Relaxed point defects in Sm4Ni2CaCdO12 (P-1)

Each is one defect in a periodic cell, named by the atoms that it adds and removes. Nearby atoms may have rearranged, and its site needn't be the most stable one. Unless it was free, the lattice is the bulk crystal's, which may come from another functional.

Ni in place of one O atom (Ca4Cd4Ni9O47Sm16, charge +2, atomic moments summing to 1.9 μB), loosely relaxed in r2SCAN:
80
Lattice="10.8143 0.0081 0.0078 -5.3795 5.7356 -7.7845 5.3781 5.7744 7.8169" pbc="T T T"
O -0.699 5.357 -6.074
O 5.04 5.571 -5.968
Sm -2.874 6.127 -5.954
Sm 2.79 6.139 -5.788
O 7.26 4.343 -4.641
O 6.642 7.568 -4.364
O 1.809 4.536 -4.204
O 1.18 7.593 -4.108
Ca -0.101 5.828 -3.967
Ni 2.716 2.856 -3.857
Ni 8.112 2.855 -3.855
Ni 2.702 8.616 -3.867
Ca 5.594 5.632 -3.768
O 4.27 3.857 -3.647
O 3.686 6.994 -3.519
O -1.175 3.887 -3.432
O -1.746 7.149 -3.235
O 7.338 3.324 -2.193
O 7.397 9.031 -2.177
O 2.272 3.068 -2.055
Sm 5.242 8.246 -2.085
O 2.244 8.814 -2.057
Sm 5.188 2.46 -2.03
Sm 2.663 5.381 -1.969
Sm -0.013 2.501 -1.893
Sm 8.451 5.38 -1.869
Sm -0.021 8.325 -1.915
O 0.387 5.974 -1.773
O 6.401 6.223 -1.802
O 4.518 9.972 -0.666
O 4.556 4.143 -0.606
O 4.077 6.71 -0.61
O 3.9 1.014 -0.448
O 9.918 4.113 -0.31
O 9.872 9.866 -0.309
O 9.256 1.029 -0.179
Ni 5.581 5.602 -0.179
Cd 7.959 2.806 -0.141
O 9.211 6.707 -0.132
Cd 7.955 8.495 -0.123
Ni 10.815 0.015 0.012
Ni 0.006 5.754 0.023
Cd 2.812 2.942 0.121
Cd 2.781 8.757 0.118
Ni 5.417 11.49 0.051
O 1.619 4.818 0.219
O 1.579 10.551 0.234
O 0.94 1.64 0.358
O 0.92 7.442 0.413
O 6.972 10.461 0.507
O 6.884 4.614 0.634
O 6.339 1.471 0.731
O 6.307 7.148 0.797
Ni 4.449 7.089 1.181
Sm 10.784 3.179 1.936
O 10.479 5.57 1.868
Sm 2.085 6.135 2.035
Sm 8.186 6.063 2.04
Sm 10.745 9.027 1.955
O 8.513 2.71 2.101
Sm 5.656 3.155 2.069
O 8.467 8.435 2.123
Sm 5.83 9.17 2.121
O 3.442 2.566 2.188
O 3.516 8.164 2.259
O 12.513 4.358 3.277
O 11.918 7.609 3.522
O 7.091 4.509 3.553
O 6.525 7.655 3.741
Ca 5.253 5.862 3.829
Ni 2.687 2.892 3.894
O 9.596 3.888 4.135
Ca 10.84 5.639 4.155
O 4.179 3.975 4.299
O 9.009 6.995 4.3
O 3.538 7.105 4.643
Sm 8.031 5.415 5.868
Sm 13.711 5.4 6.043
O 5.768 5.95 6.001
O 11.553 6.153 6.179

Ni in place of one O atom (Ca4Cd4Ni9O47Sm16, charge +4), loosely relaxed in r2SCAN:
80
Lattice="10.8143 0.0081 0.0078 -5.3795 5.7356 -7.7845 5.3781 5.7744 7.8169" pbc="T T T"
O -0.706 5.383 -6.09
O 5.078 5.585 -5.974
Sm -2.923 5.979 -6.019
Sm 2.784 6.058 -5.775
O 7.224 4.35 -4.655
O 6.698 7.411 -4.379
O 1.758 4.489 -4.259
O 1.155 7.613 -3.987
Ni 8.103 2.912 -3.861
Ca -0.104 5.778 -3.932
Ni 2.731 8.59 -3.85
O 4.225 3.87 -3.741
Ca 5.601 5.577 -3.684
Ni 7.994 8.477 -3.725
O 3.69 6.959 -3.542
O -1.247 3.932 -3.321
O -1.759 7.119 -3.142
O 7.286 3.358 -2.243
Sm 5.175 2.471 -2.14
O 2.252 3.086 -2.102
O 7.335 9.049 -2.144
Sm 2.74 5.399 -1.987
Sm 5.092 8.228 -1.996
O 2.388 8.802 -2.024
Sm -0.007 2.492 -1.935
Sm 0.135 8.226 -1.817
Sm 8.372 5.362 -1.733
O 0.499 5.898 -1.691
O 6.236 6.235 -1.61
O 4.555 4.273 -0.852
O 4.542 10.064 -0.733
O 3.906 1.008 -0.449
O 3.903 6.806 -0.442
O 9.966 4.091 -0.266
O 9.828 9.828 -0.345
O 9.279 1.039 -0.154
Cd 7.924 2.737 -0.234
O 9.331 6.731 -0.119
Cd 7.916 8.455 -0.112
Cd 2.929 2.834 -0.034
Ni 5.415 5.717 -0.017
Ni -0.005 11.482 0.007
Ni 10.861 5.73 0.104
Cd 2.984 8.814 0.187
O 1.537 10.451 0.19
O 0.999 1.582 0.302
O 0.943 7.445 0.366
O 6.964 10.458 0.445
O 6.973 4.694 0.461
O 1.87 4.574 0.647
O 6.364 1.443 0.742
O 6.299 7.156 0.83
O 4.572 5.178 1.619
Sm 10.706 3.108 1.88
O 10.469 5.547 1.881
Sm 2.298 6.537 1.889
Sm 10.696 9.039 1.921
Sm 5.934 3.235 2.036
Sm 8.184 6.095 2.049
O 8.397 2.681 2.086
O 8.443 8.434 2.091
Sm 5.728 9.046 2.05
Ni 3.129 4.187 2.19
O 3.555 8.313 2.28
O 12.486 4.142 3.234
O 11.924 7.648 3.487
O 7.148 4.521 3.599
Ca 5.208 5.898 3.721
O 6.504 7.649 3.739
O 4.071 3.833 3.75
Ni 8.059 8.637 3.915
O 9.683 3.81 4.057
Ca 10.909 5.62 4.083
O 9.02 6.98 4.272
O 3.501 7.12 4.63
Sm 7.995 5.426 5.81
O 5.685 5.868 5.954
Sm 13.697 5.454 6.106
O 11.577 6.203 6.158
Ni 10.82 5.777 7.818

Ni in place of one O atom (Ca4Cd4Ni9O47Sm16, charge +3, atomic moments summing to 1 μB), loosely relaxed in r2SCAN:
80
Lattice="10.8143 0.0081 0.0078 -5.3795 5.7356 -7.7845 5.3781 5.7744 7.8169" pbc="T T T"
O -0.703 5.404 -6.073
O 5.048 5.559 -5.995
Sm -2.927 5.984 -6.035
Sm 2.775 6.076 -5.789
O 7.218 4.347 -4.66
O 6.719 7.372 -4.498
O 1.77 4.491 -4.254
O 1.172 7.601 -4.005
Ni 8.105 2.908 -3.867
Ca -0.095 5.773 -3.925
Ni 2.741 8.592 -3.849
O 4.236 3.874 -3.736
Ca 5.6 5.61 -3.717
Ni 8.006 8.443 -3.722
O 3.703 6.97 -3.543
O -1.24 3.924 -3.332
O -1.736 7.08 -3.124
O 7.298 3.347 -2.24
Sm 5.181 2.477 -2.131
O 2.253 3.094 -2.099
Sm 2.762 5.41 -1.999
Sm 5.138 8.249 -1.973
O 2.359 8.805 -2.032
O 7.299 9.07 -2.047
Sm -0.01 2.482 -1.929
Sm 0.097 8.219 -1.842
Sm 8.364 5.364 -1.736
O 0.523 5.894 -1.687
O 6.226 6.217 -1.623
O 4.551 4.27 -0.844
O 4.53 10.061 -0.699
O 3.896 1.011 -0.455
O 3.898 6.805 -0.439
O 9.834 9.826 -0.357
O 9.967 4.095 -0.273
O 9.255 1.013 -0.176
Cd 7.944 2.746 -0.222
O 9.336 6.737 -0.134
Cd 7.91 8.466 -0.09
Ni 5.435 0.014 0.016
Cd 2.931 2.839 -0.024
Ni 5.41 5.715 -0.013
Ni -0.019 11.472 -0.009
Ni 10.859 5.735 0.101
Cd 2.957 8.797 0.17
O 1.531 10.453 0.179
O 0.978 1.583 0.277
O 0.942 7.444 0.366
O 6.97 4.695 0.468
O 6.946 10.48 0.501
O 6.346 1.474 0.732
O 1.859 4.553 0.68
O 6.287 7.154 0.847
O 4.569 5.195 1.617
Sm 10.75 3.113 1.891
O 10.462 5.563 1.88
Sm 2.302 6.534 1.885
Sm 10.699 9.033 1.914
Sm 5.924 3.25 2.046
Sm 8.183 6.091 2.043
O 8.424 2.693 2.085
O 8.451 8.427 2.095
Sm 5.72 9.053 2.054
Ni 3.126 4.194 2.198
O 3.547 8.318 2.27
O 12.488 4.143 3.267
O 11.926 7.645 3.488
O 7.161 4.529 3.593
Ca 5.208 5.897 3.714
O 6.507 7.655 3.744
O 4.111 3.839 3.758
Ni 8.065 8.64 3.92
O 9.687 3.814 4.081
Ca 10.914 5.618 4.081
O 9.023 6.982 4.277
O 3.502 7.115 4.615
Sm 7.995 5.416 5.811
O 5.69 5.867 5.942
Sm 13.674 5.412 6.078
O 11.567 6.203 6.163

Ni in place of one O atom (Ca4Cd4Ni9O47Sm16, charge +1, atomic moments summing to 1 μB), loosely relaxed in r2SCAN:
80
Lattice="10.8143 0.0081 0.0078 -5.3795 5.7356 -7.7845 5.3781 5.7744 7.8169" pbc="T T T"
O -0.705 5.359 -6.078
O 5.04 5.58 -5.965
Sm -2.883 6.138 -5.944
Sm 2.792 6.131 -5.78
O 7.26 4.338 -4.652
O 6.631 7.583 -4.382
O 1.808 4.539 -4.198
O 1.177 7.602 -4.12
Ca -0.106 5.842 -3.969
Ni 2.714 2.858 -3.858
Ni 8.108 2.855 -3.855
Ni 2.7 8.619 -3.868
Ca 5.595 5.63 -3.771
O 4.257 3.873 -3.618
O 3.676 6.988 -3.507
O -1.174 3.891 -3.433
O -1.759 7.142 -3.225
O 7.305 3.336 -2.215
O 7.376 9.032 -2.187
O 2.26 3.059 -2.059
Sm 5.232 8.232 -2.091
O 2.247 8.825 -2.063
Sm 5.183 2.463 -2.034
Sm 2.657 5.368 -1.951
Sm -0.036 2.498 -1.871
Sm -0.004 8.299 -1.871
Sm 8.454 5.363 -1.838
O 0.403 5.971 -1.79
O 6.383 6.213 -1.813
O 4.532 9.972 -0.668
O 4.575 4.127 -0.572
O 4.05 6.711 -0.575
O 3.902 1.011 -0.455
O 9.823 3.956 -0.35
O 9.876 9.866 -0.314
O 9.238 0.979 -0.174
Cd 7.932 2.773 -0.161
Ni 5.585 5.603 -0.182
O 9.203 6.731 -0.14
Cd 7.959 8.513 -0.13
Ni 0.003 0.004 0.004
Ni 10.808 5.75 0.02
Cd 2.813 2.932 0.124
Cd 2.829 8.778 0.132
Ni 5.417 11.49 0.051
O 1.622 4.788 0.213
O 1.596 10.58 0.232
O 0.939 1.637 0.362
O 1.002 7.589 0.453
O 6.966 10.465 0.515
O 6.895 4.628 0.624
O 6.332 1.465 0.735
O 6.313 7.161 0.769
Ni 4.491 7.054 1.227
Sm 10.772 3.205 1.891
O 10.464 5.577 1.872
Sm 10.77 9.043 1.935
Sm 8.189 6.087 2.027
Sm 2.064 6.164 1.972
O 8.511 2.702 2.106
Sm 5.661 3.173 2.062
O 8.483 8.447 2.127
Sm 5.822 9.178 2.133
O 3.457 2.562 2.195
O 3.543 8.154 2.284
O 12.535 4.375 3.258
O 7.1 4.518 3.543
O 11.916 7.612 3.527
O 6.536 7.638 3.708
Ni 2.685 2.893 3.893
Ca 5.252 5.857 3.851
O 9.598 3.888 4.144
Ca 10.854 5.63 4.139
O 4.188 3.959 4.326
O 9.012 6.998 4.3
O 3.541 7.116 4.666
Sm 8.031 5.415 5.861
Sm 13.712 5.388 6.029
O 5.776 5.946 6.003
O 11.55 6.149 6.175

Ni in place of one Ca atom (Ca3Cd4Ni9O48Sm16, charge +2), loosely relaxed in r2SCAN:
80
Lattice="10.8143 0.0081 0.0078 -5.3795 5.7356 -7.7845 5.3781 5.7744 7.8169" pbc="T T T"
Ni -5.334 5.756 -7.736
O -0.587 5.487 -6.03
O 4.936 5.57 -5.758
Sm -2.802 6.12 -5.825
Sm 2.672 6.13 -5.834
O 1.78 4.445 -4.424
O 7.016 4.656 -4.256
O 1.258 7.568 -4.3
O 6.444 7.428 -4.219
Ca 0.009 5.749 -3.885
Ni 5.418 5.75 -3.88
Ni 8.101 2.863 -3.837
Ni 8.121 8.605 -3.826
O -1.237 3.928 -3.461
O 4.394 4.072 -3.539
O 3.824 6.838 -3.503
O -1.758 7.053 -3.336
O 2.135 3.154 -2.16
O 7.511 3.097 -2.095
O 2.154 8.821 -2.133
O 7.499 8.893 -2.088
O 5.904 5.93 -2.002
Sm 5.291 8.215 -1.973
Sm -0.086 2.544 -1.924
Sm 5.295 2.51 -1.935
Sm 2.822 5.374 -1.943
Sm 8.169 5.375 -1.919
Sm -0.094 8.228 -1.858
O 0.605 6.004 -1.738
O 4.462 4.144 -0.469
O 9.906 4.157 -0.466
O 4.499 9.914 -0.485
O 3.868 1.026 -0.396
O 3.827 6.754 -0.383
O 9.292 1.001 -0.286
O 9.257 6.757 -0.349
O 9.932 9.921 -0.321
Ni 5.403 0.013 0.001
Cd 2.703 2.879 0.011
Cd 8.107 2.883 0.013
Ni 0.001 5.747 0.017
Ni 5.357 5.738 -0.031
Cd 2.705 8.636 0.026
Cd 8.106 8.639 0.026
O 6.924 4.765 0.316
O 1.536 4.734 0.412
O 6.285 7.354 0.381
O 1.575 10.515 0.428
O 6.959 10.521 0.414
O 0.941 1.615 0.486
O 6.311 1.61 0.499
O 0.906 7.358 0.53
O 4.848 5.539 1.739
O 10.227 5.505 1.779
Sm 5.492 3.217 1.946
Sm 2.564 6.146 1.921
Sm 8.034 6.128 1.868
Sm 5.499 9.042 1.906
Sm 10.916 3.255 1.961
Sm 10.919 9.061 2.028
O 8.701 2.674 2.121
O 8.711 8.388 2.145
O 3.272 2.602 2.181
O 3.251 8.447 2.185
O 7.169 4.444 3.41
O 12.554 4.424 3.416
O 6.604 7.632 3.514
O 11.982 7.631 3.555
Ni 8.114 2.906 3.863
Ca 5.39 5.768 3.917
Ca 10.799 5.769 3.925
Ni 8.094 8.674 3.885
O 4.175 3.904 4.323
O 9.613 3.91 4.284
O 3.613 7.092 4.431
O 9.042 7.117 4.42
Sm 8.215 5.388 5.912
Sm 13.566 5.412 5.978
O 5.929 5.994 6.094
O 11.377 6.041 6.067

Ni in place of one Ca atom (Ca3Cd4Ni9O48Sm16, charge +1, atomic moments summing to 1 μB), loosely relaxed in r2SCAN:
80
Lattice="10.8143 0.0081 0.0078 -5.3795 5.7356 -7.7845 5.3781 5.7744 7.8169" pbc="T T T"
Ni -5.332 5.758 -7.722
O -0.602 5.486 -6.03
O 4.948 5.577 -5.766
Sm -2.82 6.144 -5.789
Sm 2.686 6.123 -5.82
O 1.785 4.446 -4.403
O 7.038 4.628 -4.254
O 1.253 7.569 -4.298
O 6.529 7.539 -4.214
Ca 0.01 5.749 -3.884
Ni 5.419 5.751 -3.879
Ni 8.094 2.876 -3.841
Ni 8.117 8.626 -3.839
O -1.231 3.927 -3.463
O 4.309 3.963 -3.547
O 3.8 6.873 -3.507
O -1.764 7.05 -3.358
O 2.115 3.127 -2.148
O 7.502 3.103 -2.095
O 2.148 8.83 -2.13
O 7.504 8.903 -2.087
Sm 5.277 2.504 -1.958
Sm 2.84 5.35 -1.979
O 5.892 5.926 -1.992
Sm 5.307 8.208 -1.991
Sm -0.097 2.533 -1.936
Sm 8.153 5.38 -1.936
Sm -0.099 8.236 -1.869
O 0.62 6.005 -1.738
O 4.461 4.145 -0.489
O 9.897 4.162 -0.484
O 4.502 9.913 -0.493
O 3.88 1.031 -0.41
O 3.821 6.749 -0.399
O 9.258 6.762 -0.37
O 9.291 1.001 -0.284
O 9.936 9.919 -0.315
Ni 5.406 0.011 0.004
Cd 2.703 2.88 0.012
Cd 8.106 2.883 0.011
Ni 5.355 5.737 -0.044
Ni 10.811 5.756 0.022
Cd 2.703 8.636 0.027
Cd 8.107 8.638 0.027
O 6.925 4.766 0.314
O 1.524 4.728 0.424
O 6.279 7.357 0.375
O 1.581 10.521 0.447
O 6.957 10.514 0.432
O 0.942 1.616 0.505
O 6.32 1.602 0.517
O 0.901 7.358 0.538
O 4.843 5.535 1.734
O 10.208 5.509 1.776
Sm 2.573 6.148 1.918
Sm 8.014 6.136 1.881
Sm 5.504 9.033 1.921
Sm 5.504 3.227 1.957
Sm 10.936 3.264 1.983
Sm 10.905 9.068 2.047
O 8.71 2.667 2.12
O 8.707 8.378 2.144
O 3.293 2.629 2.169
O 3.257 8.438 2.182
O 7.176 4.446 3.403
O 12.58 4.472 3.418
O 6.577 7.622 3.495
O 11.975 7.635 3.556
Ni 8.123 2.892 3.868
Ca 5.389 5.767 3.917
Ca 10.8 5.77 3.923
Ni 8.099 8.651 3.897
O 4.202 3.913 4.343
O 9.62 3.907 4.284
O 3.605 7.09 4.437
O 9.016 7.068 4.419
Sm 8.204 5.386 5.916
Sm 13.586 5.406 5.965
O 5.934 5.997 6.101
O 11.393 6.037 6.068

Ni in place of one Cd atom (Ca4Cd3Ni9O48Sm16, charge +2), loosely relaxed in r2SCAN:
80
Lattice="10.8143 0.0081 0.0078 -5.3795 5.7356 -7.7845 5.3781 5.7744 7.8169" pbc="T T T"
O -0.574 5.491 -6.024
O 4.907 5.564 -6.044
Sm -2.774 6.151 -5.886
Sm 2.655 6.145 -5.803
O 7.221 4.466 -4.383
O 1.821 4.457 -4.257
O 6.578 7.627 -4.259
O 1.18 7.626 -4.246
Ni 2.753 2.854 -3.858
Ca 0.013 5.746 -3.887
Ca 5.425 5.75 -3.88
O -1.15 3.866 -3.521
O 4.269 3.871 -3.507
O -1.791 7.036 -3.511
O 3.625 7.031 -3.385
O 7.508 3.134 -2.121
O 2.116 8.896 -2.107
O 7.551 8.859 -2.12
Sm 8.194 5.356 -1.961
Sm -0.081 8.263 -1.993
Sm -0.071 2.494 -1.943
Sm 5.284 2.513 -1.932
O 2.211 3.052 -1.872
Sm 2.803 5.344 -1.883
Sm 5.255 8.241 -1.945
O 5.942 5.934 -1.716
O 0.601 5.998 -1.749
O 9.866 4.187 -0.53
O 4.46 9.977 -0.488
O 9.894 9.952 -0.464
O 9.339 1.057 -0.406
O 3.733 1.211 -0.353
O 4.297 3.975 -0.378
O 3.86 6.768 -0.359
O 9.303 6.771 -0.377
Ni 5.407 0.032 0.034
Ni 2.706 2.879 0.009
Cd 8.111 2.88 0.009
Ni 0.003 5.723 -0.02
Cd 2.706 8.634 0.026
Cd 8.109 8.635 0.026
Ni 5.379 5.763 0.056
O 1.118 1.785 0.389
O 1.68 4.546 0.366
O 6.884 4.704 0.432
O 1.551 10.498 0.405
O 6.919 10.502 0.433
O 0.95 7.29 0.529
O 6.327 7.318 0.524
O 6.357 1.575 0.557
O 10.256 5.48 1.747
O 4.813 5.539 1.789
O 3.205 2.704 1.888
Sm 2.602 6.122 1.946
Sm 5.483 3.261 1.961
Sm 10.941 3.25 1.954
Sm 8.034 6.093 1.956
Sm 5.495 9.005 2.042
Sm 10.963 9.029 1.997
O 8.712 2.633 2.14
O 3.301 8.365 2.155
O 8.663 8.416 2.175
O 7.19 4.491 3.429
O 12.572 4.494 3.449
O 11.982 7.628 3.532
O 6.581 7.649 3.617
Ni 8.097 2.898 3.912
Ni 13.471 2.912 3.882
Ca 5.393 5.766 3.915
Ca 10.803 5.768 3.922
Ni 2.691 8.631 3.918
O 4.205 3.885 4.22
O 9.622 3.908 4.304
O 3.597 7.04 4.407
O 9.031 7.045 4.388
Sm 8.18 5.408 5.885
Sm 13.572 5.443 5.884
O 5.969 5.987 6.041
O 11.352 6.06 6.094
Ni 5.406 5.761 7.776

Ni in place of one Cd atom (Ca4Cd3Ni9O48Sm16, charge +1, atomic moments summing to 1 μB), loosely relaxed in r2SCAN:
80
Lattice="10.8143 0.0081 0.0078 -5.3795 5.7356 -7.7845 5.3781 5.7744 7.8169" pbc="T T T"
Ni 0.023 5.75 -7.761
O -0.568 5.48 -6.02
O 4.889 5.549 -6.037
Sm -2.765 6.16 -5.908
Sm 2.648 6.137 -5.81
O 7.226 4.465 -4.394
O 1.18 7.624 -4.266
O 6.572 7.63 -4.285
O 1.828 4.458 -4.246
Ca 0.015 5.746 -3.886
Ca 5.424 5.748 -3.88
Ni 2.759 2.85 -3.84
O -1.15 3.869 -3.5
O 4.274 3.868 -3.481
O -1.797 7.033 -3.523
O 3.621 7.032 -3.373
O 7.495 3.137 -2.122
O 2.096 8.895 -2.109
O 7.546 8.862 -2.14
Sm 8.2 5.362 -1.951
Sm -0.103 8.259 -1.986
Sm -0.06 2.491 -1.923
Sm 5.27 2.494 -1.894
O 2.217 3.044 -1.865
Sm 2.791 5.333 -1.865
Sm 5.266 8.24 -1.944
O 0.595 6.009 -1.75
O 5.96 5.951 -1.724
O 9.881 4.184 -0.511
O 4.477 9.941 -0.486
O 9.9 9.939 -0.467
O 9.322 1.05 -0.402
O 4.347 4.024 -0.375
O 3.858 6.765 -0.362
O 9.281 6.786 -0.392
O 3.801 1.12 -0.341
Ni 2.705 2.878 0.007
Cd 8.111 2.882 0.009
Ni 0.008 5.742 -0.008
Ni 5.379 5.751 0.045
Cd 2.707 8.634 0.026
Cd 8.11 8.636 0.026
O 1.064 1.734 0.386
O 1.61 4.637 0.354
O 6.901 4.713 0.428
O 1.551 10.501 0.406
O 6.942 10.487 0.449
O 6.344 1.579 0.538
O 0.933 7.327 0.529
O 6.323 7.332 0.527
O 4.813 5.54 1.788
O 10.235 5.503 1.757
O 3.195 2.711 1.878
Sm 5.471 3.266 1.94
Sm 10.952 3.27 1.916
Sm 2.593 6.124 1.926
Sm 8.023 6.106 1.946
Sm 5.516 9.007 2.035
Sm 10.954 9.034 1.996
O 8.725 2.63 2.142
O 3.319 8.366 2.159
O 8.674 8.412 2.193
O 7.185 4.488 3.413
O 12.567 4.493 3.422
O 11.993 7.623 3.516
O 6.585 7.645 3.623
Ni 2.651 2.905 3.854
Ni 8.094 2.898 3.91
Ca 5.393 5.766 3.914
Ca 10.803 5.769 3.921
Ni 2.695 8.632 3.921
O 4.202 3.885 4.212
O 9.611 3.915 4.319
O 3.603 7.044 4.424
O 9.036 7.044 4.415
Sm 8.192 5.405 5.905
Sm 13.584 5.429 5.895
O 5.97 5.988 6.042
O 11.373 6.038 6.083
Ni 5.409 5.778 7.787

Ca in place of one Sm atom (Ca11Cd10Ni20O120Sm39, charge -1), loosely relaxed in r2SCAN:
200
Lattice="-10.7852 -5.7785 -7.8208 -10.8419 -5.7478 7.7727 -5.3801 11.4906 -7.7683" pbc="T T T"
O -14.395 4.416 -12.169
O -15 1.826 -12.091
Ni -18.875 2.847 -11.706
Ni -13.478 2.844 -11.692
O -17.355 3.874 -11.308
O -11.953 3.859 -11.294
O -12.559 1.243 -11.195
O -17.966 1.253 -11.207
O -12.572 7.046 -11.104
O -19.491 3.101 -9.939
O -14.088 3.09 -9.923
O -8.691 8.856 -9.911
Sm -21.71 2.452 -9.758
Sm -16.304 2.471 -9.766
Sm -10.902 2.465 -9.753
Sm -18.786 -0.415 -9.729
Sm -13.387 -0.406 -9.732
Sm -13.396 5.341 -9.717
Sm -10.91 8.222 -9.722
O -20.968 0.222 -9.582
O -15.6 0.222 -9.563
O -15.606 5.969 -9.548
O -10.209 5.974 -9.549
O -17.095 -1.627 -8.311
O -11.707 -1.606 -8.322
O -23.084 1.007 -8.266
O -17.1 4.128 -8.299
O -11.695 4.129 -8.288
O -17.728 0.991 -8.199
O -12.326 0.989 -8.186
O -12.341 6.734 -8.153
Cd -18.897 -2.903 -7.815
Cd -13.484 -2.899 -7.809
Ni -21.577 -0.022 -7.822
Ni -16.192 -0.023 -7.806
Ni -10.782 -0.025 -7.803
Cd -18.894 2.854 -7.799
Cd -13.489 2.853 -7.791
Cd -8.081 2.857 -7.793
Ni -10.79 5.731 -7.786
Cd -8.077 8.617 -7.773
O -9.954 -4.129 -7.372
O -25.473 -1.027 -7.434
O -20.034 -1.037 -7.437
O -14.648 -1.033 -7.417
O -9.237 -1.044 -7.424
O -14.65 4.721 -7.402
O -9.24 4.727 -7.404
O -15.286 -4.175 -7.316
O -20.673 1.576 -7.307
O -15.281 1.572 -7.294
O -9.87 1.572 -7.291
O -9.88 7.336 -7.288
O -11.4 -6.016 -6.073
O -22.142 -0.265 -6.075
O -16.798 -0.268 -6.053
O -11.376 -0.275 -6.048
O -11.376 5.486 -6.029
O -5.973 5.486 -6.03
Sm -13.587 -5.384 -5.899
Sm -21.501 -2.496 -5.863
Sm -16.084 -2.51 -5.861
Ca -24.377 0.335 -5.893
Sm -19.017 0.361 -5.881
Sm -13.584 0.36 -5.879
Sm -8.178 0.36 -5.88
Sm -13.583 6.122 -5.864
Sm -8.178 6.132 -5.867
Sm -10.655 -2.522 -5.846
Sm -16.08 3.241 -5.842
Sm -10.669 3.244 -5.843
Sm -5.238 9.031 -5.824
O -23.703 -3.163 -5.682
O -18.295 -3.151 -5.677
O -12.881 -3.142 -5.676
O -18.287 2.596 -5.664
O -12.88 2.6 -5.661
O -7.472 2.603 -5.661
O -7.489 -3.158 -5.64
O -7.462 8.367 -5.646
O -14.415 -7.055 -4.433
O -19.833 -1.299 -4.399
O -14.422 -1.299 -4.415
O -8.996 -1.274 -4.4
O -14.415 4.451 -4.399
O -9 4.458 -4.4
O -20.441 -3.908 -4.313
O -15.033 -3.907 -4.31
O -20.435 1.84 -4.299
O -15.027 1.844 -4.291
O -9.618 1.852 -4.289
O -9.613 7.605 -4.288
O -9.672 -3.835 -4.221
Ca -10.76 -5.749 -3.951
Ca -21.614 -5.778 -3.923
Ca -16.21 -5.774 -3.921
Ni -18.917 -2.896 -3.913
Ni -13.508 -2.889 -3.914
Ni -8.104 -2.876 -3.885
Ca -21.665 0.001 -3.936
Ca -16.212 -0.018 -3.91
Ca -10.797 -0.014 -3.904
Ca -5.39 -0.015 -3.899
Ni -18.912 2.856 -3.902
Ni -13.502 2.862 -3.897
Ni -8.091 2.866 -3.897
Ca -10.794 5.74 -3.885
Ca -5.39 5.748 -3.889
O -17.384 -7.641 -3.537
O -17.39 -1.882 -3.519
O -11.998 -1.86 -3.505
O -6.566 -1.865 -3.504
O -17.385 3.871 -3.508
O -11.978 3.879 -3.506
O -6.565 3.881 -3.502
O -18.008 -4.495 -3.414
O -12.593 -4.485 -3.427
O -18.002 1.264 -3.403
O -12.589 1.271 -3.399
O -7.177 1.279 -3.396
O -12.595 7.015 -3.402
O -19.512 -8.421 -2.156
O -19.532 -2.642 -2.15
O -14.13 -2.635 -2.15
O -8.723 -2.592 -2.12
O -14.115 3.121 -2.132
O -8.71 3.121 -2.134
O -3.306 3.129 -2.128
Sm -21.732 -9.044 -1.974
Sm -13.405 -6.151 -1.959
Sm -16.338 -3.281 -1.972
Sm -10.918 -3.275 -1.987
Sm -16.33 2.484 -1.952
Sm -18.824 -6.18 -1.933
Sm -18.846 -0.399 -1.941
Sm -13.418 -0.394 -1.927
Sm -8.012 -0.381 -1.927
Sm -2.602 -0.397 -1.928
Sm -10.929 2.494 -1.947
Sm -5.514 2.486 -1.946
Sm -13.426 5.371 -1.894
O -21.026 -5.526 -1.783
O -15.625 -5.528 -1.782
O -15.627 0.238 -1.767
O -10.224 0.249 -1.757
O -4.814 0.242 -1.754
O -15.639 5.983 -1.757
O -17.136 -7.375 -0.517
O -17.13 -1.613 -0.52
O -11.722 -1.601 -0.513
O -6.321 -1.596 -0.497
O -17.132 4.139 -0.504
O -11.713 4.158 -0.502
O -17.765 -4.763 -0.411
O -12.36 -4.756 -0.41
O -17.768 0.992 -0.4
O -12.363 1.013 -0.388
O -6.952 1.013 -0.384
O -1.575 1 -0.394
Cd -18.925 -8.705 0.007
Ni -16.219 -5.772 -0.026
Ni -10.815 -5.763 -0.023
Cd -13.512 -2.888 -0.022
Cd -8.118 -2.878 -0.008
Ni -16.221 -0.012 -0.012
Ni -10.818 0 -0.001
Ni -5.41 0.001 0.003
Ni -0.01 0.008 -0.003
Cd -13.517 2.899 0.013
O -14.676 -6.776 0.358
O -14.674 -1.019 0.375
O -9.274 -1.005 0.393
O -3.872 -1.014 0.39
O -15.31 -4.167 0.478
O -9.909 -4.163 0.488
O -15.311 1.59 0.492
O -9.908 1.6 0.506
O -16.808 -6.015 1.731
O -11.414 -6.009 1.731
O -11.411 -0.25 1.753
O -6.004 -0.243 1.758
Sm -16.141 -8.276 1.926
Sm -13.621 -5.38 1.894
Sm -16.103 -2.501 1.933
Sm -10.701 -2.493 1.945
Sm -5.296 -2.492 1.944
Sm -13.617 0.387 1.914
Sm -8.215 0.39 1.931
O -12.912 -3.138 2.117
O -7.509 -3.126 2.121
O -14.44 -7.042 3.369
O -14.44 -1.288 3.382
O -9.036 -1.283 3.402
O -15.054 -3.896 3.487
O -9.648 -3.891 3.489
Ca -10.829 -5.752 3.871
Ni -13.529 -2.88 3.881
Ni -8.123 -2.879 3.889
O -12.004 -1.868 4.279
O -12.623 -4.473 4.377
